Relaxed structures from a DFT study of interstitial H near the interface of pseudomorphic Si0.5Ge0.5 on Si(001)

They can include metastable forms and reference structures, such as a clean host or a free molecule. Learned potentials proposed many of the starting structures, and made any amorphous part.

A periodic cell (Ge60HSi180, net moment 1 μB), relaxed in r2SCAN:
241
Lattice="12.174 0 0 0 12.174 0 0 0 33.1968" pbc="T T T"
Ge 7.898 0.595 0.695
Si 11.575 1.818 0.675
Si 3.032 3.022 0.733
Si 6.661 4.266 0.675
Ge 10.321 5.476 0.658
Ge 1.818 6.659 0.704
Si 5.456 7.964 0.691
Ge 9.106 9.162 0.707
Ge 0.614 10.309 0.7
Si 4.257 11.569 0.728
Ge 0.008 0.019 2.108
Si 3.638 1.204 2.108
Ge 7.238 2.453 2.109
Ge 10.964 3.633 2.082
Si 2.4 4.817 2.109
Ge 6.063 6.109 2.055
Ge 9.771 7.314 2.131
Si 1.204 8.477 2.102
Si 4.88 9.759 2.096
Si 8.469 10.962 2.128
Si 1.847 0.61 3.505
Si 5.43 1.79 3.512
Ge 9.11 3.043 3.522
Si 0.588 4.272 3.487
Ge 4.218 5.476 3.5
Ge 7.885 6.728 3.529
Si 11.622 7.877 3.515
Ge 3.031 9.119 3.474
Si 6.671 10.362 3.511
Ge 10.305 11.558 3.511
Si 6.072 0.004 4.895
Ge 1.173 2.441 4.897
Ge 4.862 3.618 4.938
Si 0.013 6.066 4.886
Si 3.639 7.306 4.9
Si 7.275 8.564 4.897
Ge 10.977 9.697 4.902
Si 2.428 10.963 4.86
Ge 9.706 1.214 4.992
Ge 8.486 4.873 4.967
Si 4.237 11.519 6.201
Si 7.834 0.614 6.336
Si 2.978 3.106 6.294
Ge 10.387 5.481 6.347
Ge 1.839 6.659 6.31
Ge 5.465 7.908 6.291
Ge 9.11 9.088 6.322
Ge 0.628 10.41 6.328
Si 11.563 1.817 6.37
Si 6.676 4.226 6.361
Ge 3.282 1.092 7.445
Si 7.324 2.441 7.721
Si 11.016 3.638 7.72
Ge 1.193 8.52 7.731
Ge 4.839 9.778 7.71
Ge 8.528 10.982 7.723
Si 12.132 0.023 7.773
Si 2.47 4.857 7.755
Ge 6.089 6.064 7.756
Si 9.719 7.283 7.758
H 4.576 1.453 8.514
Ge 9.174 3.035 9.092
Si 7.927 6.702 9.129
Si 10.349 11.54 9.144
Si 1.742 0.596 9.169
Ge 0.643 4.25 9.159
Si 4.26 5.452 9.152
Ge 11.526 7.905 9.182
Ge 3.023 9.148 9.176
Ge 6.691 10.373 9.154
Si 5.782 1.97 9.392
Ge 8.532 4.885 10.525
Si 2.419 10.999 10.534
Ge 9.754 1.186 10.558
Si 1.284 2.429 10.569
Si 4.867 3.71 10.606
Si 0.046 6.084 10.565
Ge 3.67 7.269 10.583
Ge 7.321 8.506 10.569
Si 10.923 9.757 10.556
Ge 6.181 0.031 10.657
Ge 0.599 10.372 11.936
Ge 11.626 1.81 11.971
Si 3.066 3.052 11.968
Ge 6.706 4.263 12
Ge 10.388 5.5 11.952
Si 1.833 6.643 11.969
Si 5.501 7.893 11.972
Si 9.138 9.188 11.964
Ge 4.225 11.615 11.958
Si 7.994 0.615 12.061
Ge 1.232 8.492 13.339
Ge 4.9 9.736 13.343
Si 3.663 1.267 13.363
Si 7.352 2.433 13.393
Ge 10.973 3.658 13.41
Si 2.447 4.856 13.367
Ge 6.08 6.112 13.443
Ge 9.706 7.348 13.37
Si 8.6 10.972 13.391
Si 0.004 12.158 13.39
Ge 1.843 0.622 14.748
Ge 5.498 1.84 14.783
Si 9.119 3.071 14.788
Si 0.65 4.279 14.762
Si 4.228 5.461 14.799
Si 7.93 6.686 14.811
Ge 11.558 7.955 14.805
Ge 3.076 9.084 14.793
Ge 6.749 10.386 14.775
Si 10.39 11.558 14.779
Si 6.098 0.01 16.197
Ge 9.742 1.223 16.166
Ge 1.232 2.472 16.193
Si 4.877 3.678 16.179
Si 8.53 4.873 16.172
Ge 0.023 6.075 16.193
Si 3.666 7.257 16.198
Ge 7.333 8.511 16.205
Si 10.968 9.787 16.202
Ge 2.457 10.955 16.203
Si 6.704 4.275 17.538
Si 7.903 0.607 17.567
Si 11.569 1.838 17.579
Si 3.089 3.061 17.572
Si 10.336 5.465 17.562
Si 1.858 6.702 17.584
Si 5.468 7.898 17.567
Si 9.171 9.153 17.579
Si 0.602 10.357 17.58
Si 4.301 11.574 17.576
Si 0.005 0.012 18.932
Si 3.673 1.225 18.927
Si 7.307 2.447 18.911
Si 10.954 3.656 18.934
Si 2.455 4.872 18.937
Si 6.098 6.085 18.924
Si 9.758 7.306 18.919
Si 1.226 8.528 18.929
Si 4.879 9.734 18.924
Si 8.528 10.966 18.933
Si 1.838 0.618 20.282
Si 5.492 1.836 20.287
Si 9.127 3.047 20.286
Si 0.616 4.264 20.283
Si 4.277 5.481 20.294
Si 7.925 6.702 20.278
Si 11.577 7.909 20.287
Si 3.05 9.14 20.286
Si 6.704 10.343 20.286
Si 10.352 11.577 20.291
Si 6.094 0.002 21.64
Si 9.739 1.224 21.649
Si 1.222 2.439 21.643
Si 8.526 4.876 21.642
Si 0.009 6.087 21.648
Si 3.66 7.311 21.644
Si 7.312 8.521 21.646
Si 10.96 9.741 21.64
Si 2.439 10.964 21.644
Si 4.878 3.655 21.653
Si 7.915 0.608 23.005
Si 11.568 1.831 23.003
Si 3.046 3.048 23.004
Si 6.703 4.266 23.007
Si 10.353 5.48 23.003
Si 1.834 6.699 23.005
Si 5.484 7.916 23.004
Si 9.136 9.131 23.004
Si 0.61 10.353 23
Si 4.266 11.571 23.001
Si 12.172 0.003 24.362
Si 3.653 1.221 24.361
Si 7.307 2.436 24.363
Si 10.958 3.655 24.365
Si 2.437 4.872 24.364
Si 6.088 6.09 24.366
Si 9.742 7.305 24.364
Si 1.217 8.526 24.36
Si 4.871 9.743 24.36
Si 8.522 10.956 24.363
Si 1.825 0.614 25.718
Si 5.478 1.828 25.719
Si 9.132 3.042 25.723
Si 0.609 4.267 25.723
Si 4.261 5.479 25.723
Si 7.915 6.695 25.724
Si 11.566 7.916 25.723
Si 3.043 9.134 25.716
Si 6.695 10.347 25.721
Si 10.346 11.566 25.722
Si 6.083 0 27.077
Si 9.736 1.216 27.084
Si 1.216 2.439 27.08
Si 4.869 3.651 27.081
Si 8.519 4.866 27.083
Si 12.171 6.091 27.085
Si 3.645 7.306 27.076
Si 7.3 8.52 27.08
Si 10.952 9.741 27.084
Si 2.432 10.96 27.075
Si 7.904 0.608 28.439
Si 11.565 1.825 28.439
Si 3.042 3.046 28.44
Si 6.692 4.256 28.443
Si 10.344 5.477 28.442
Si 1.823 6.701 28.442
Si 5.47 7.909 28.433
Si 9.122 9.132 28.442
Si 0.608 10.353 28.436
Si 4.256 11.567 28.436
Si 0.005 0.002 29.8
Si 3.644 1.217 29.798
Si 7.292 2.427 29.806
Si 10.952 3.647 29.799
Si 2.433 4.873 29.799
Si 6.071 6.082 29.795
Si 9.724 7.302 29.798
Si 1.212 8.531 29.798
Si 4.862 9.735 29.787
Si 8.511 10.96 29.802
Si 11.553 7.917 31.145
Si 10.347 11.571 31.148
Si 1.83 0.605 31.171
Si 5.458 1.827 31.168
Si 9.122 3.035 31.156
Si 0.61 4.249 31.151
Si 4.253 5.479 31.17
Si 7.888 6.697 31.154
Si 3.042 9.133 31.157
Si 6.677 10.348 31.153
Si 9.755 1.218 32.517
Si 1.225 2.433 32.532
Si 4.836 3.646 32.538
Si 8.468 4.855 32.497
Si 12.165 6.082 32.478
Si 3.66 7.317 32.521
Si 7.27 8.522 32.512
Si 10.944 9.744 32.497
Si 2.462 10.956 32.53
Si 6.047 12.163 32.515

A periodic cell (Ge60HSi180, net moment 1 μB), relaxed in r2SCAN:
241
Lattice="12.174 0 0 0 12.174 0 0 0 33.1968" pbc="T T T"
Ge 7.914 0.587 0.69
Si 11.594 1.812 0.672
Si 3.048 3.014 0.728
Si 6.678 4.259 0.672
Ge 10.349 5.465 0.666
Ge 1.835 6.656 0.708
Si 5.47 7.955 0.684
Ge 9.123 9.152 0.697
Ge 0.64 10.297 0.689
Si 4.272 11.563 0.724
Ge 0.043 0.009 2.092
Si 3.657 1.199 2.106
Ge 7.258 2.445 2.104
Ge 11.002 3.623 2.096
Si 2.418 4.807 2.107
Ge 6.079 6.102 2.05
Ge 9.79 7.31 2.127
Si 1.228 8.478 2.111
Si 4.897 9.75 2.089
Si 8.488 10.95 2.118
Si 1.869 0.605 3.506
Si 5.452 1.78 3.505
Ge 9.134 3.035 3.514
Si 0.632 4.25 3.516
Ge 4.233 5.467 3.493
Ge 7.903 6.723 3.52
Si 11.641 7.869 3.514
Ge 3.057 9.122 3.487
Si 6.688 10.348 3.5
Ge 10.343 11.536 3.477
Ge 9.763 1.189 4.948
Ge 1.232 2.422 4.936
Ge 4.869 3.609 4.928
Si 0.028 6.055 4.884
Si 3.649 7.292 4.896
Si 7.289 8.553 4.893
Ge 10.999 9.692 4.896
Si 2.459 10.973 4.87
Si 6.088 12.159 4.882
Ge 8.502 4.867 4.955
Si 4.262 11.55 6.229
Si 7.896 0.581 6.27
Si 6.686 4.215 6.337
Ge 10.396 5.472 6.341
Ge 1.847 6.653 6.309
Ge 5.476 7.887 6.284
Ge 9.129 9.079 6.312
Ge 0.649 10.414 6.323
Si 11.584 1.811 6.364
Si 3.048 3.058 6.353
Si 7.346 2.389 7.626
Ge 3.62 1.158 7.666
Si 10.994 3.622 7.717
Si 2.461 4.842 7.748
Ge 1.203 8.522 7.73
Ge 4.854 9.764 7.688
Ge 8.562 10.978 7.71
Si 0.016 0.038 7.775
Ge 6.09 6.038 7.752
Si 9.726 7.272 7.75
Si 5.608 1.54 8.873
Ge 9.137 3.006 9.076
Si 4.219 5.519 9.143
Si 7.929 6.682 9.115
Ge 6.715 10.328 9.131
Si 10.389 11.546 9.13
Si 1.821 0.634 9.159
Ge 0.621 4.252 9.155
Ge 11.526 7.908 9.175
Ge 3.024 9.185 9.168
H 5.128 2.764 9.801
Ge 9.746 1.178 10.543
Ge 8.514 4.864 10.506
Si 10.916 9.757 10.547
Si 2.392 11.019 10.533
Ge 6.13 0 10.581
Si 1.259 2.434 10.564
Si 0.027 6.087 10.562
Ge 3.642 7.317 10.588
Ge 7.323 8.476 10.563
Si 4.712 3.969 10.802
Ge 10.362 5.499 11.943
Ge 0.579 10.38 11.933
Ge 4.203 11.626 11.944
Si 7.94 0.635 12
Ge 11.602 1.818 11.967
Si 2.972 3.082 12.035
Ge 6.703 4.28 12.017
Si 1.809 6.656 11.969
Si 5.488 7.906 11.968
Si 9.124 9.192 11.953
Ge 1.209 8.502 13.339
Ge 4.883 9.751 13.335
Si 3.645 1.272 13.361
Si 7.323 2.427 13.381
Ge 10.95 3.666 13.409
Si 2.389 4.89 13.408
Ge 6.062 6.131 13.446
Ge 9.688 7.353 13.362
Si 8.556 10.993 13.35
Si 12.155 12.167 13.383
Ge 1.821 0.628 14.744
Ge 5.475 1.847 14.781
Si 9.093 3.075 14.777
Si 0.601 4.3 14.791
Si 4.207 5.47 14.799
Si 7.915 6.699 14.813
Ge 11.535 7.962 14.803
Ge 3.059 9.093 14.786
Ge 6.731 10.398 14.765
Si 10.351 11.573 14.753
Si 6.08 0.018 16.194
Ge 9.72 1.231 16.158
Ge 1.211 2.479 16.192
Si 4.858 3.688 16.18
Si 8.509 4.879 16.167
Ge 12.161 6.094 16.212
Si 3.649 7.269 16.197
Ge 7.314 8.525 16.204
Si 10.937 9.802 16.184
Ge 2.437 10.963 16.199
Si 6.686 4.283 17.536
Si 7.885 0.615 17.564
Si 11.548 1.842 17.574
Si 3.07 3.068 17.57
Si 10.304 5.474 17.57
Si 1.84 6.711 17.583
Si 5.451 7.909 17.567
Si 9.153 9.164 17.576
Si 0.576 10.366 17.567
Si 4.283 11.581 17.572
Si 12.163 0.018 18.928
Si 3.658 1.232 18.923
Si 7.293 2.455 18.908
Si 10.938 3.662 18.931
Si 2.44 4.88 18.933
Si 6.084 6.094 18.922
Si 9.735 7.318 18.922
Si 1.206 8.539 18.922
Si 4.864 9.744 18.922
Si 8.513 10.975 18.93
Si 1.825 0.622 20.277
Si 5.479 1.842 20.283
Si 9.115 3.051 20.284
Si 0.603 4.269 20.279
Si 4.264 5.487 20.29
Si 7.908 6.711 20.28
Si 11.562 7.914 20.284
Si 3.034 9.147 20.281
Si 6.691 10.35 20.284
Si 10.34 11.581 20.289
Si 6.084 0.008 21.638
Si 9.73 1.228 21.647
Si 1.213 2.443 21.639
Si 4.869 3.661 21.649
Si 8.516 4.881 21.64
Si -0.001 6.091 21.644
Si 3.648 7.317 21.64
Si 7.3 8.528 21.647
Si 10.95 9.745 21.638
Si 2.43 10.97 21.642
Si 7.908 0.611 23.003
Si 11.561 1.834 23
Si 3.039 3.05 23
Si 6.696 4.269 23.004
Si 10.345 5.482 22.999
Si 1.826 6.702 23
Si 5.473 7.92 23.002
Si 9.129 9.134 23.002
Si 0.603 10.355 22.997
Si 4.259 11.575 22.998
Si 12.169 0.006 24.359
Si 3.65 1.224 24.358
Si 7.304 2.439 24.361
Si 10.955 3.658 24.362
Si 2.433 4.875 24.36
Si 6.085 6.093 24.362
Si 9.739 7.307 24.36
Si 1.214 8.528 24.358
Si 4.867 9.746 24.358
Si 8.519 10.959 24.361
Si 1.824 0.614 25.716
Si 5.478 1.828 25.717
Si 9.131 3.043 25.72
Si 0.608 4.267 25.719
Si 4.26 5.478 25.719
Si 7.914 6.695 25.72
Si 11.565 7.917 25.72
Si 3.042 9.134 25.715
Si 6.694 10.347 25.718
Si 10.345 11.567 25.721
Si 6.086 0 27.075
Si 9.74 1.217 27.082
Si 1.219 2.44 27.076
Si 4.872 3.651 27.078
Si 8.522 4.866 27.08
Si 0 6.091 27.081
Si 3.649 7.306 27.073
Si 7.305 8.52 27.077
Si 10.955 9.741 27.081
Si 2.435 10.961 27.072
Si 7.91 0.606 28.437
Si 11.571 1.825 28.436
Si 3.047 3.044 28.436
Si 6.698 4.253 28.44
Si 10.349 5.474 28.438
Si 1.829 6.699 28.438
Si 5.478 7.904 28.429
Si 9.128 9.13 28.439
Si 0.613 10.351 28.432
Si 4.261 11.564 28.433
Si 0.014 0.001 29.797
Si 3.653 1.215 29.794
Si 7.301 2.425 29.803
Si 10.961 3.647 29.798
Si 2.442 4.871 29.795
Si 6.082 6.078 29.794
Si 9.733 7.299 29.795
Si 1.222 8.529 29.793
Si 4.873 9.731 29.781
Si 8.521 10.958 29.799
Si 11.565 7.913 31.141
Si 3.056 9.126 31.15
Si 6.688 10.343 31.148
Si 10.36 11.568 31.146
Si 1.841 0.6 31.167
Si 5.469 1.821 31.164
Si 9.134 3.032 31.154
Si 0.622 4.247 31.15
Si 4.264 5.473 31.166
Si 7.903 6.689 31.154
Si 9.771 1.215 32.515
Si 1.24 2.429 32.527
Si 4.851 3.641 32.535
Si 8.49 4.849 32.502
Si 0.008 6.082 32.478
Si 3.672 7.31 32.516
Si 7.283 8.515 32.507
Si 10.962 9.74 32.492
Si 2.482 10.949 32.519
Si 6.061 12.158 32.512

A periodic cell (Ge60HSi180, charge +1), relaxed in r2SCAN:
241
Lattice="12.174 0 0 0 12.174 0 0 0 33.1968" pbc="T T T"
Ge 7.904 0.595 0.69
Si 11.581 1.82 0.673
Si 3.038 3.025 0.73
Si 6.667 4.268 0.671
Ge 10.335 5.475 0.664
Ge 1.826 6.664 0.708
Si 5.461 7.966 0.688
Ge 9.111 9.162 0.703
Ge 0.62 10.309 0.698
Si 4.262 11.571 0.725
Ge 0.012 0.02 2.104
Si 3.644 1.207 2.105
Ge 7.246 2.455 2.102
Ge 10.981 3.631 2.091
Si 2.409 4.818 2.111
Ge 6.071 6.112 2.051
Ge 9.778 7.316 2.128
Si 1.211 8.485 2.109
Si 4.887 9.763 2.094
Si 8.474 10.963 2.123
Si 1.852 0.611 3.5
Si 5.438 1.793 3.503
Ge 9.116 3.047 3.516
Si 0.608 4.27 3.504
Ge 4.226 5.484 3.496
Ge 7.892 6.732 3.524
Si 11.627 7.877 3.515
Ge 3.044 9.123 3.481
Si 6.678 10.362 3.507
Ge 10.31 11.557 3.504
Si 6.079 0.007 4.886
Ge 1.187 2.428 4.913
Ge 4.876 3.623 4.925
Si 0.017 6.067 4.888
Si 3.643 7.308 4.903
Si 7.281 8.565 4.894
Ge 10.977 9.698 4.898
Si 2.425 10.969 4.859
Ge 9.71 1.215 4.98
Ge 8.494 4.878 4.959
Si 4.25 11.521 6.202
Si 7.845 0.607 6.327
Si 3.006 3.126 6.306
Ge 10.387 5.484 6.346
Ge 1.839 6.667 6.309
Ge 5.471 7.914 6.288
Ge 9.114 9.087 6.319
Ge 0.627 10.408 6.326
Si 11.556 1.82 6.37
Si 6.681 4.24 6.352
Ge 3.315 1.11 7.489
Si 7.321 2.44 7.694
Si 11.002 3.638 7.722
Ge 1.193 8.524 7.736
Ge 4.841 9.777 7.715
Ge 8.541 10.982 7.72
Si 12.129 0.024 7.767
Si 2.458 4.869 7.761
Ge 6.088 6.068 7.754
Si 9.719 7.284 7.758
H 4.597 1.304 8.54
Ge 9.161 3.034 9.097
Si 4.253 5.461 9.146
Si 7.925 6.704 9.127
Ge 6.699 10.374 9.148
Si 10.355 11.541 9.149
Si 1.733 0.598 9.189
Ge 0.627 4.252 9.161
Ge 11.523 7.907 9.182
Ge 3.023 9.146 9.178
Si 5.762 1.96 9.36
Ge 8.527 4.888 10.525
Si 2.414 10.991 10.539
Ge 9.754 1.187 10.56
Si 1.267 2.437 10.577
Si 4.837 3.704 10.589
Si 0.038 6.088 10.567
Ge 3.663 7.27 10.588
Ge 7.317 8.505 10.569
Si 10.922 9.755 10.559
Ge 6.172 0.024 10.657
Ge 0.593 10.371 11.943
Ge 11.616 1.812 11.982
Si 3.053 3.047 11.976
Ge 6.698 4.247 11.987
Ge 10.382 5.499 11.955
Si 1.825 6.644 11.97
Si 5.496 7.893 11.97
Si 9.133 9.187 11.964
Ge 4.216 11.616 11.965
Si 7.991 0.619 12.062
Ge 1.226 8.49 13.345
Ge 4.893 9.732 13.345
Si 3.656 1.265 13.371
Si 7.345 2.431 13.396
Ge 10.966 3.661 13.415
Si 2.438 4.857 13.369
Ge 6.067 6.101 13.43
Ge 9.7 7.347 13.37
Si 8.588 10.969 13.388
Si 12.171 12.157 13.394
Ge 1.834 0.621 14.754
Ge 5.491 1.837 14.786
Si 9.113 3.071 14.79
Si 0.643 4.278 14.766
Si 4.22 5.457 14.797
Si 7.921 6.676 14.801
Ge 11.55 7.953 14.806
Ge 3.069 9.084 14.796
Ge 6.74 10.383 14.775
Si 10.379 11.559 14.777
Si 6.092 0.008 16.2
Ge 9.735 1.223 16.167
Ge 1.226 2.472 16.197
Si 4.871 3.678 16.182
Si 8.524 4.872 16.173
Ge 0.017 6.075 16.195
Si 3.661 7.255 16.198
Ge 7.322 8.502 16.2
Si 10.959 9.786 16.2
Ge 2.451 10.954 16.206
Si 6.699 4.274 17.54
Si 7.898 0.606 17.568
Si 11.562 1.837 17.581
Si 3.084 3.06 17.574
Si 10.33 5.464 17.563
Si 1.853 6.701 17.585
Si 5.462 7.896 17.569
Si 9.162 9.148 17.575
Si 0.593 10.356 17.579
Si 4.295 11.573 17.579
Si 0 0.011 18.933
Si 3.668 1.225 18.929
Si 7.302 2.446 18.912
Si 10.949 3.656 18.934
Si 2.451 4.872 18.938
Si 6.094 6.084 18.927
Si 9.753 7.306 18.919
Si 1.221 8.528 18.928
Si 4.874 9.733 18.925
Si 8.522 10.962 18.93
Si 1.834 0.617 20.282
Si 5.488 1.835 20.288
Si 9.123 3.046 20.286
Si 0.612 4.264 20.283
Si 4.273 5.48 20.295
Si 7.922 6.701 20.279
Si 11.573 7.908 20.287
Si 3.045 9.139 20.286
Si 6.7 10.342 20.286
Si 10.347 11.573 20.289
Si 6.091 0.001 21.64
Si 9.735 1.222 21.648
Si 1.219 2.438 21.643
Si 8.523 4.875 21.643
Si 0.007 6.086 21.648
Si 3.657 7.311 21.645
Si 7.31 8.52 21.647
Si 10.958 9.74 21.64
Si 2.437 10.964 21.645
Si 4.876 3.655 21.653
Si 7.913 0.607 23.006
Si 11.565 1.83 23.002
Si 3.044 3.047 23.004
Si 6.701 4.266 23.008
Si 10.351 5.479 23.003
Si 1.831 6.699 23.004
Si 5.482 7.915 23.004
Si 9.135 9.131 23.004
Si 0.608 10.352 23
Si 4.264 11.571 23.001
Si 12.171 0.003 24.361
Si 3.652 1.221 24.361
Si 7.307 2.436 24.363
Si 10.958 3.654 24.364
Si 2.436 4.872 24.363
Si 6.088 6.09 24.366
Si 9.742 7.304 24.364
Si 1.217 8.526 24.36
Si 4.871 9.743 24.36
Si 8.522 10.956 24.364
Si 1.825 0.613 25.718
Si 5.478 1.828 25.719
Si 9.132 3.042 25.723
Si 0.609 4.266 25.722
Si 4.261 5.478 25.722
Si 7.915 6.695 25.723
Si 11.566 7.916 25.723
Si 3.043 9.134 25.716
Si 6.695 10.347 25.721
Si 10.346 11.567 25.723
Si 6.084 0 27.077
Si 9.738 1.217 27.084
Si 1.217 2.44 27.079
Si 4.87 3.651 27.081
Si 8.521 4.867 27.082
Si 12.172 6.091 27.084
Si 3.648 7.306 27.075
Si 7.302 8.521 27.08
Si 10.954 9.742 27.083
Si 2.434 10.96 27.074
Si 7.907 0.608 28.438
Si 11.568 1.827 28.439
Si 3.044 3.047 28.439
Si 6.695 4.256 28.442
Si 10.346 5.478 28.441
Si 1.825 6.701 28.441
Si 5.473 7.908 28.433
Si 9.125 9.133 28.442
Si 0.611 10.354 28.435
Si 4.257 11.567 28.435
Si 0.009 0.004 29.799
Si 3.647 1.218 29.797
Si 7.295 2.428 29.804
Si 10.956 3.65 29.799
Si 2.437 4.875 29.798
Si 6.077 6.082 29.795
Si 9.728 7.303 29.798
Si 1.216 8.532 29.796
Si 4.865 9.735 29.786
Si 8.515 10.961 29.801
Si 11.558 7.918 31.144
Si 10.352 11.572 31.147
Si 1.834 0.606 31.169
Si 5.462 1.827 31.165
Si 9.127 3.037 31.154
Si 0.616 4.252 31.152
Si 4.257 5.48 31.168
Si 7.895 6.696 31.155
Si 3.046 9.133 31.155
Si 6.681 10.348 31.151
Si 9.761 1.22 32.514
Si 1.231 2.435 32.53
Si 4.841 3.648 32.535
Si 8.479 4.855 32.5
Si 0 6.086 32.481
Si 3.664 7.318 32.519
Si 7.275 8.523 32.51
Si 10.949 9.745 32.495
Si 2.467 10.957 32.526
Si 6.052 12.164 32.512
